Relaxed structures from a DFT study of Ga on Al's site at the threading screw (c-type) dislocation in AlN (P63mc)

They can include metastable forms and reference structures, such as a clean host or a free molecule. Learned potentials proposed many of the starting structures, and made any amorphous part.

The defect in the dipole's cell (Al335GaN336, charge +1, net moment 1 μB), relaxed in r2SCAN:
672
Lattice="17.0646 -18.8737 2.4891 20.2065 18.8737 -2.4891 0 0 9.9566" pbc="T T T"
N 26.643 11.687 -1.416
N 17.37 11.681 -1.325
N 15.815 14.357 -1.309
N 20.456 11.695 -1.201
N 23.551 11.698 -1.233
N 18.898 14.41 -1.087
Al 14.227 9.885 -1.024
N 22.002 14.406 -1.043
Al 26.67 9.887 -0.872
Al 15.8 7.219 -0.826
Al 17.35 9.882 -0.765
Al 15.788 12.545 -0.825
N 20.438 17.11 -0.785
Al 25.108 7.203 -0.747
Al 20.453 9.887 -0.652
Al 23.559 9.893 -0.689
Al 25.119 12.582 -0.673
Al 17.346 4.502 -0.56
Al 18.899 7.188 -0.649
Al 22.005 7.192 -0.622
Al 18.898 12.583 -0.617
Al 22.008 12.586 -0.569
Al 20.45 4.497 -0.47
Al 23.561 4.498 -0.524
Al 17.331 15.272 -0.496
Al 20.452 15.277 -0.38
Al 18.901 1.808 -0.236
Al 22.006 1.808 -0.229
N 34.33 1.802 -0.229
N 4.91 4.509 -0.106
Al 1.794 0.887 0.097
Al 4.894 0.886 0.093
N 31.016 1.736 0.148
N 7.978 4.617 0.095
Al 14.118 -0.922 0.197
Al 7.938 0.93 0.25
Al 35.942 0.882 0.151
N 9.333 2.076 0.172
N 32.81 4.49 0.229
Al 26.513 -0.928 0.281
Al 32.744 0.902 0.293
N 9.597 7.209 0.4
Al 15.769 -3.579 0.493
Al 25.066 -3.597 0.515
Al 29.488 -1.452 0.493
Al 6.452 3.598 0.482
N 11.156 9.897 0.542
N 11.067 -4.499 0.601
N 11.158 4.504 0.586
N 29.746 -4.497 0.68
Al 11.063 1.501 0.671
N 29.69 4.513 0.68
Al 12.667 -3.526 0.824
Al 7.977 6.351 0.806
N 12.709 7.205 0.758
Al 26.593 -6.354 0.891
Al 31.282 3.556 0.923
Al 9.446 3.773 0.881
N 28.183 7.2 0.883
N 14.257 9.899 0.878
Al 28.035 -3.762 0.957
N 12.874 1.961 1.036
N 26.631 9.883 1.028
N 7.977 -4.482 1.057
N 31.351 -1.869 1.141
N 26.599 4.517 1.119
N 14.282 4.553 1.094
N 15.817 7.209 1.075
N 25.074 7.2 1.149
N 17.363 9.894 1.133
N 15.813 12.588 1.07
Al 11.132 -6.281 1.181
N 9.56 -1.733 1.223
Al 11.117 6.303 1.165
N 20.45 9.895 1.248
N 23.538 9.901 1.211
N 25.09 12.6 1.229
Al 9.573 -8.985 1.322
Al 29.726 -6.305 1.269
N 4.899 -4.472 1.349
N 28.133 1.831 1.287
N 17.347 4.472 1.34
Al 29.776 6.3 1.287
N 18.902 7.18 1.251
N 21.993 7.185 1.279
Al 12.671 8.994 1.316
N 18.906 12.606 1.282
N 21.997 12.605 1.33
N 20.444 4.471 1.432
N 23.539 4.477 1.378
N 17.356 15.312 1.4
Al 9.565 -3.614 1.512
N 6.426 -1.771 1.53
Al 28.221 8.992 1.47
Al 14.222 11.68 1.476
N 20.452 15.305 1.518
Al 8.017 -6.295 1.553
Al 31.28 -3.661 1.604
N 15.772 1.747 1.576
N 25.08 1.771 1.562
Al 12.704 3.68 1.556
Al 28.183 3.694 1.603
Al 14.235 6.341 1.573
Al 26.649 6.323 1.643
Al 15.787 9 1.621
N 3.344 -1.767 1.674
N 34.365 -1.743 1.654
N 18.884 1.766 1.666
N 21.993 1.768 1.674
Al 25.102 8.994 1.72
Al 26.653 11.658 1.668
Al 17.335 6.293 1.811
Al 18.896 8.982 1.8
Al 22.001 8.989 1.835
Al 17.349 11.673 1.751
Al 23.555 11.687 1.845
Al 15.802 14.341 1.754
Al 6.469 -3.606 1.918
Al 29.636 0.973 1.862
Al 15.773 3.604 1.911
Al 20.445 6.289 1.91
Al 23.55 6.296 1.86
Al 20.451 11.683 1.875
N 17.306 -0.931 1.988
N 20.431 -0.925 1.978
N 23.544 -0.928 2.015
N 1.79 0.926 1.997
N 4.896 0.933 1.998
N 35.938 0.932 2.045
Al 25.102 3.611 1.958
Al 18.898 14.375 1.989
Al 22.006 14.378 2.034
Al 3.358 -3.598 2.08
N 14.097 -0.977 2.117
N 26.614 -0.934 2.146
N 7.943 0.944 2.115
Al 18.884 3.598 2.071
Al 21.994 3.599 2.086
Al 7.882 -0.883 2.224
N 29.509 -0.813 2.152
Al 10.671 -0.714 2.203
Al 14.139 0.945 2.185
Al 26.577 0.901 2.243
N 32.746 0.99 2.2
N 18.86 -14.376 2.337
N 18.875 -3.611 2.257
N 21.993 -3.61 2.274
Al 4.892 -0.908 2.339
Al 32.774 -0.908 2.294
Al 17.319 0.909 2.333
Al 20.457 17.068 2.289
N 15.731 -14.38 2.437
N 20.432 -6.294 2.437
N 15.755 -3.618 2.388
N 25.112 -3.611 2.421
Al 1.797 -0.907 2.383
Al 35.951 -0.906 2.388
Al 20.434 0.909 2.365
Al 23.539 0.913 2.356
N 10.974 1.003 2.435
N 6.47 3.624 2.387
N 17.309 -11.689 2.519
N 20.423 -11.678 2.486
N 18.872 -8.989 2.52
N 17.319 -6.3 2.491
N 23.55 -6.296 2.534
N 23.522 -11.642 2.605
N 15.763 -9.003 2.635
N 21.981 -8.975 2.552
N 14.192 -11.683 2.7
N 25.103 -8.986 2.734
N 14.208 -6.338 2.692
N 12.638 -3.68 2.729
Al 15.744 -1.768 2.726
Al 18.872 -1.781 2.661
Al 21.985 -1.781 2.678
Al 3.35 1.785 2.679
N 9.551 3.7 2.74
N 8.023 6.33 2.706
N 26.659 -6.299 2.791
N 28.207 -3.616 2.828
Al 25.088 -1.776 2.799
Al 6.433 1.788 2.776
Al 34.404 1.779 2.809
N 31.296 3.708 2.809
Al 17.312 -15.293 2.885
Al 20.418 -15.292 2.859
N 12.641 -8.991 2.89
Al 20.431 -4.476 2.91
Al 18.874 -12.595 3.037
N 11.075 -11.677 3.004
Al 17.329 -4.478 2.965
Al 23.537 -4.477 2.994
Al 9.49 1.854 3.045
Al 4.906 4.488 2.969
Al 14.202 -15.294 3.065
Al 15.77 -12.595 3.143
Al 21.969 -12.584 3.081
Al 17.332 -9.897 3.147
Al 20.426 -9.885 3.108
Al 18.882 -7.183 3.07
Al 21.977 -7.174 3.096
N 11.084 -6.299 3.082
Al 28.232 -1.757 3.093
N 11.158 6.28 3.065
Al 23.515 -9.866 3.222
N 9.534 -8.986 3.221
Al 15.79 -7.204 3.194
N 29.779 -6.27 3.17
Al 14.244 -4.536 3.176
Al 7.975 4.525 3.226
N 29.739 6.311 3.188
N 12.71 8.974 3.217
Al 14.228 -9.89 3.329
Al 25.075 -7.187 3.276
Al 26.616 -4.489 3.285
Al 12.727 -1.956 3.315
Al 32.898 4.551 3.277
Al 12.665 -12.585 3.391
N 9.423 -3.721 3.382
Al 31.429 1.986 3.394
N 28.192 8.996 3.37
N 14.269 11.672 3.374
Al 26.632 -9.876 3.473
Al 12.68 -7.198 3.479
N 7.956 -6.326 3.454
N 31.335 -3.57 3.502
N 12.671 3.525 3.453
N 28.094 3.749 3.462
N 14.25 6.273 3.467
N 26.609 6.336 3.542
Al 9.564 7.194 3.47
N 15.811 8.976 3.519
Al 11.123 -9.889 3.628
Al 28.184 -7.186 3.584
N 25.081 9 3.62
Al 11.122 9.886 3.622
N 17.377 11.669 3.647
N 26.635 11.675 3.568
N 15.853 14.353 3.639
Al 11.102 -4.509 3.667
N 29.676 1.347 3.68
Al 11.074 4.497 3.683
N 17.351 6.267 3.71
N 18.91 8.971 3.699
N 21.999 8.984 3.736
N 23.549 11.702 3.746
Al 9.568 -7.202 3.839
Al 29.71 -4.498 3.769
N 6.427 -3.573 3.828
N 10.964 -1.371 3.799
N 15.789 3.562 3.802
Al 29.767 4.529 3.768
N 20.448 6.271 3.81
N 23.537 6.279 3.761
Al 12.662 7.188 3.847
N 20.46 11.69 3.776
N 25.081 3.578 3.865
N 18.917 14.394 3.89
N 22.01 14.406 3.936
N 3.338 -3.57 3.98
N 18.89 3.571 3.969
N 21.988 3.571 3.985
Al 28.216 7.212 3.954
Al 14.227 9.875 3.959
N 7.902 -0.865 4.071
N 14.13 0.866 4.099
N 26.576 0.87 4.096
Al 14.199 4.485 4.147
Al 26.661 9.883 4.111
Al 15.804 12.54 4.144
Al 7.968 -4.59 4.174
Al 9.287 -2.051 4.205
N 4.879 -0.874 4.239
N 32.859 -0.818 4.203
N 17.315 0.876 4.225
Al 28 2.026 4.171
Al 26.613 4.593 4.241
Al 15.777 7.185 4.152
Al 25.089 7.223 4.235
Al 17.346 9.869 4.211
N 20.47 17.106 4.191
N 1.795 -0.876 4.282
N 35.968 -0.869 4.282
N 20.436 0.88 4.263
N 23.538 0.881 4.255
Al 12.464 1.765 4.255
Al 18.888 7.181 4.328
Al 20.449 9.883 4.326
Al 23.552 9.899 4.29
Al 25.118 12.586 4.306
Al 4.902 -4.5 4.428
Al 17.317 4.49 4.416
Al 21.996 7.193 4.357
Al 18.904 12.571 4.362
Al 22.009 12.586 4.409
Ga 31.363 -1.925 4.492
Al 20.437 4.494 4.508
Al 23.544 4.502 4.455
Al 17.361 15.254 4.482
N 15.811 -1.824 4.621
N 18.903 -1.809 4.56
N 22.024 -1.807 4.577
N 3.378 1.811 4.58
Al 15.712 1.801 4.596
Al 20.464 15.274 4.597
Al 6.433 -1.805 4.667
N 25.181 -1.804 4.7
Al 34.417 -1.809 4.699
N 6.515 1.811 4.677
Al 18.869 1.805 4.735
Al 25.095 1.811 4.684
N 34.461 1.831 4.704
N 17.307 -15.26 4.784
N 20.422 -15.26 4.76
N 20.452 -4.495 4.811
Al 3.35 -1.806 4.758
Al 21.988 1.807 4.755
N 18.875 -12.577 4.937
N 17.337 -4.505 4.864
N 23.582 -4.493 4.899
N 9.696 1.858 4.902
N 4.936 4.5 4.872
N 14.191 -15.252 4.958
N 15.759 -12.573 5.042
N 21.985 -12.568 4.982
N 17.329 -9.895 5.047
N 20.437 -9.881 5.009
N 18.888 -7.192 4.97
N 22.002 -7.182 4.997
N 28.455 -1.772 5.009
N 23.545 -9.87 5.121
N 15.79 -7.226 5.093
N 14.27 -4.613 5.071
N 12.915 -2.072 5.147
Al 17.354 -0.883 5.059
Al 20.454 -0.883 5.053
Al 23.576 -0.878 5.086
Al 1.825 0.888 5.076
Al 4.935 0.883 5.082
Al 36.009 0.89 5.126
N 8.056 4.516 5.117
Al 17.311 -17.088 5.19
N 14.211 -9.875 5.228
N 25.119 -7.192 5.172
N 26.711 -4.496 5.171
Al 14.311 -0.927 5.223
Al 26.772 -0.893 5.196
Al 8.127 0.924 5.18
N 31.588 2.086 5.202
N 32.904 4.612 5.178
N 12.654 -12.532 5.282
Al 18.895 -3.577 5.335
Al 32.978 0.952 5.346
Al 18.873 -14.392 5.415
N 26.67 -9.885 5.371
N 12.65 -7.202 5.381
Al 22.002 -3.576 5.35
N 9.61 7.193 5.368
Al 15.774 -14.388 5.515
N 11.092 -9.881 5.528
N 28.24 -7.197 5.481
Al 20.438 -6.274 5.515
Al 15.796 -3.594 5.454
Al 25.113 -3.574 5.515
Al 6.477 3.581 5.476
N 11.156 9.878 5.52
Al 17.333 -11.693 5.597
Al 20.426 -11.685 5.564
Al 18.885 -8.983 5.597
Al 21.978 -8.973 5.632
Al 17.343 -6.284 5.565
Al 23.541 -6.275 5.614
N 11.089 -4.498 5.566
Al 11.186 -1.497 5.649
Al 29.878 1.445 5.588
N 11.179 4.5 5.577
Al 23.513 -11.667 5.691
Al 15.798 -8.999 5.715
N 9.538 -7.195 5.74
N 29.84 -4.506 5.657
N 29.757 4.512 5.671
N 12.706 7.188 5.744
Al 14.238 -11.667 5.775
Al 25.082 -8.984 5.811
Al 14.271 -6.345 5.785
Al 9.579 3.528 5.802
Al 8.017 6.293 5.777
Al 26.645 -6.289 5.859
Al 12.802 -3.768 5.858
Al 28.23 -3.539 5.856
N 28.19 7.211 5.855
N 14.261 9.879 5.857
Al 12.681 -8.988 5.968
N 9.374 -1.955 6.017
N 28.077 1.947 6.003
Al 31.445 3.75 5.98
N 14.27 4.484 6.03
N 15.811 7.185 6.048
N 26.644 9.904 6.01
N 15.846 12.534 6.042
Al 11.128 -11.668 6.089
Al 11.131 -6.296 6.146
N 7.966 -4.546 6.078
N 26.619 4.55 6.141
N 25.08 7.212 6.134
N 17.37 9.871 6.11
N 12.685 1.736 6.195
Al 11.114 6.281 6.155
N 18.906 7.174 6.229
N 20.455 9.891 6.227
N 23.543 9.907 6.19
N 25.103 12.611 6.205
Al 9.575 -8.985 6.298
Al 29.739 -6.297 6.261
N 4.9 -4.466 6.328
N 17.348 4.474 6.319
Al 29.782 6.313 6.256
N 21.998 7.184 6.258
Al 12.673 8.98 6.295
N 18.916 12.594 6.264
N 22.005 12.606 6.309
N 31.438 -1.849 6.385
N 20.451 4.47 6.41
N 23.549 4.472 6.356
Al 28.229 9.003 6.447
Al 14.234 11.661 6.444
N 17.375 15.29 6.387
Al 9.545 -3.674 6.538
N 15.82 1.774 6.5
Al 12.682 3.616 6.485
Al 14.23 6.295 6.527
N 20.464 15.304 6.496
Al 8.012 -6.335 6.556
Al 31.336 -3.713 6.633
N 34.463 -1.779 6.595
N 6.477 -1.742 6.563
N 25.14 1.747 6.586
N 18.902 1.769 6.637
Al 28.202 3.66 6.562
Al 26.66 6.343 6.635
Al 15.788 8.982 6.594
Al 26.677 11.691 6.646
N 3.366 -1.763 6.66
N 22.012 1.768 6.656
Al 25.11 9.007 6.7
Al 17.365 11.645 6.731
Al 17.337 6.291 6.789
Al 23.558 6.295 6.837
Al 18.903 8.974 6.779
Al 22.008 8.989 6.813
Al 23.567 11.694 6.823
Al 15.847 14.269 6.75
Al 6.476 -3.6 6.897
Al 15.78 3.607 6.888
Al 25.12 3.605 6.933
Al 20.45 6.288 6.888
Al 20.461 11.68 6.854
N 17.35 -0.93 6.965
N 20.455 -0.924 6.954
N 23.573 -0.93 6.981
Al 30.046 -0.873 7
N 1.819 0.927 6.977
N 4.941 0.934 6.977
N 35.988 0.93 7.03
Al 18.891 3.599 7.045
Al 18.915 14.367 6.968
Al 22.019 14.381 7.013
N 17.332 -17.058 7.089
Al 3.365 -3.595 7.063
N 26.768 -0.985 7.114
N 14.305 -0.94 7.088
N 8.15 0.98 7.1
Al 22.004 3.599 7.065
N 18.89 -3.611 7.236
N 22.004 -3.612 7.25
Al 8.112 -0.942 7.169
Al 11.575 0.72 7.178
Al 14.365 0.886 7.196
Al 26.773 0.947 7.178
N 32.948 0.923 7.207
N 18.88 -14.374 7.316
Al 4.932 -0.905 7.322
Al 32.989 -0.905 7.3
N 30.001 0.846 7.284
Al 17.356 0.911 7.306
Al 20.452 0.91 7.34
Al 23.57 0.91 7.327
Al 20.469 17.068 7.271
N 15.769 -14.361 7.414
N 20.439 -6.297 7.416
N 15.778 -3.62 7.36
N 25.12 -3.621 7.409
N 11.275 -0.997 7.41
Al 1.821 -0.906 7.364
Al 36 -0.909 7.371
N 6.491 3.62 7.371
N 17.324 -11.682 7.497
N 20.435 -11.682 7.465
N 18.88 -8.989 7.498
N 21.99 -8.986 7.532
N 17.329 -6.301 7.467
N 23.553 -6.302 7.513
N 23.545 -11.677 7.587
N 15.775 -8.99 7.615
Al 18.897 -1.781 7.642
N 14.221 -11.644 7.675
N 25.103 -9.006 7.707
N 26.655 -6.35 7.748
N 14.225 -6.323 7.685
N 12.697 -3.694 7.717
N 28.216 -3.725 7.739
Al 15.815 -1.784 7.747
Al 21.999 -1.781 7.651
Al 25.106 -1.769 7.735
Al 3.377 1.785 7.655
Al 6.505 1.771 7.711
N 9.608 3.682 7.708
N 8.035 6.337 7.669
Al 20.437 -15.293 7.837
Al 34.456 1.788 7.825
Al 17.335 -15.289 7.864
N 12.647 -8.978 7.868
Al 17.342 -4.483 7.94
Al 20.439 -4.479 7.888
N 31.318 3.606 7.86
Al 14.24 -15.267 8.024
Al 18.883 -12.594 8.016
N 11.092 -11.657 7.992
Al 18.887 -7.184 8.048
N 11.089 -6.273 8.047
Al 23.537 -4.482 7.977
Al 12.757 -1.849 8.021
Al 4.917 4.48 7.951
Al 15.785 -12.581 8.119
Al 21.98 -12.595 8.062
Al 17.339 -9.892 8.127
Al 20.431 -9.889 8.087
Al 21.981 -7.182 8.074
Al 31.304 1.742 8.113
N 11.162 6.3 8.057
Al 23.523 -9.89 8.198
N 9.539 -8.965 8.2
Al 15.801 -7.197 8.182
Al 25.07 -7.211 8.247
N 29.778 -6.309 8.161
Al 26.611 -4.557 8.217
Al 14.273 -4.52 8.203
Al 8.003 4.537 8.156
N 29.737 6.273 8.156
N 12.711 8.985 8.195
Al 14.24 -9.868 8.311
Al 28.045 -1.995 8.268
Al 9.52 1.959 8.295
Al 32.901 4.493 8.296
N 28.196 8.983 8.347
N 14.261 11.681 8.345
Al 12.707 -12.526 8.379
Al 26.631 -9.895 8.448
N 9.576 -3.519 8.436
N 12.823 3.724 8.355
N 14.29 6.329 8.428
Al 12.684 -7.185 8.453
N 7.997 -6.267 8.451
N 31.427 -3.759 8.495
N 28.184 3.533 8.477
N 26.642 6.29 8.53
Al 9.565 7.195 8.454
N 15.819 8.997 8.495
Al 11.126 -9.871 8.61
Al 28.179 -7.208 8.565
Al 11.145 4.51 8.642
N 25.093 8.99 8.598
Al 11.119 9.878 8.6
Al 11.174 -4.491 8.664
Al 29.731 -4.53 8.739
N 29.828 -1.432 8.68
Al 29.791 4.49 8.744
N 17.363 6.279 8.691
N 23.548 6.274 8.736
N 18.913 8.978 8.679
N 22.003 8.984 8.714
Al 9.585 -7.182 8.83
N 6.458 -3.557 8.789
N 11.282 1.375 8.776
N 15.82 3.576 8.798
N 25.094 3.565 8.828
N 20.456 6.273 8.788
Al 12.679 7.202 8.813
N 18.909 3.573 8.945
Al 28.229 7.197 8.942
N 3.356 -3.568 8.961
N 14.344 0.868 9.044
N 22.002 3.573 8.964
Al 8.049 -4.481 9.132
N 8.118 -0.861 9.084
N 26.702 0.849 9.109
Al 14.28 4.592 9.146
Al 31.493 -2.041 9.205
Al 9.785 -1.761 9.242
N 4.931 -0.873 9.215
N 32.918 -0.904 9.166
N 17.368 0.877 9.205
N 20.454 0.88 9.24
N 23.557 0.874 9.222
Al 12.96 2.054 9.18
Al 26.658 4.519 9.191
N 1.809 -0.877 9.263
N 35.976 -0.88 9.272
Al 4.932 -4.487 9.404
Al 28.197 1.883 9.383
N 18.866 -1.809 9.543
Al 6.537 -1.798 9.583
N 15.73 -1.809 9.649
N 21.972 -1.812 9.551
N 25.033 -1.825 9.629
N 3.343 1.812 9.554
N 6.436 1.827 9.607
Al 15.816 1.808 9.636
Al 25.128 1.807 9.617
N 20.434 -15.26 9.737
Al 3.381 -1.802 9.729
Al 34.435 -1.823 9.71
N 17.319 -15.26 9.765
N 17.308 -4.499 9.843
N 20.429 -4.498 9.789
N 14.207 -15.258 9.928
N 18.875 -12.575 9.916
N 18.873 -7.19 9.95
N 23.538 -4.511 9.876
N 12.547 -1.855 9.879
N 15.759 -12.572 10.02
N 21.987 -12.575 9.962
N 17.319 -9.887 10.027
N 20.43 -9.883 9.988
N 21.985 -7.19 9.974
Al 17.311 -0.88 10.05
Al 20.42 -0.883 10.033
N 23.535 -9.883 10.096
N 15.762 -7.2 10.079
N 25.083 -7.234 10.147
N 26.595 -4.631 10.117
N 14.189 -4.515 10.094
N 27.842 -2.127 10.078
Al 23.5 -0.879 10.066
Al 17.336 -17.087 10.173
N 14.202 -9.881 10.211
N 12.65 -12.574 10.28
Al 18.873 -3.578 10.314
Al 21.974 -3.58 10.329
Al 18.881 -14.391 10.393
N 26.663 -9.889 10.35
N 12.635 -7.196 10.351
Al 15.778 -14.387 10.49
Al 20.426 -11.687 10.542
N 11.089 -9.89 10.508
N 28.217 -7.211 10.468
Al 17.328 -6.278 10.549
Al 20.426 -6.276 10.494
Al 17.33 -11.689 10.575
Al 18.878 -8.982 10.576
Al 21.972 -8.978 10.608
Al 23.523 -6.288 10.589
Al 23.515 -11.675 10.661
Al 15.783 -8.988 10.695
N 9.541 -7.19 10.727
Al 14.232 -11.68 10.759
Al 25.067 -9.005 10.79
Al 14.227 -6.293 10.757
Al 12.675 -8.984 10.947
Al 11.122 -11.684 11.063
N 17.284 -17.065 12.074
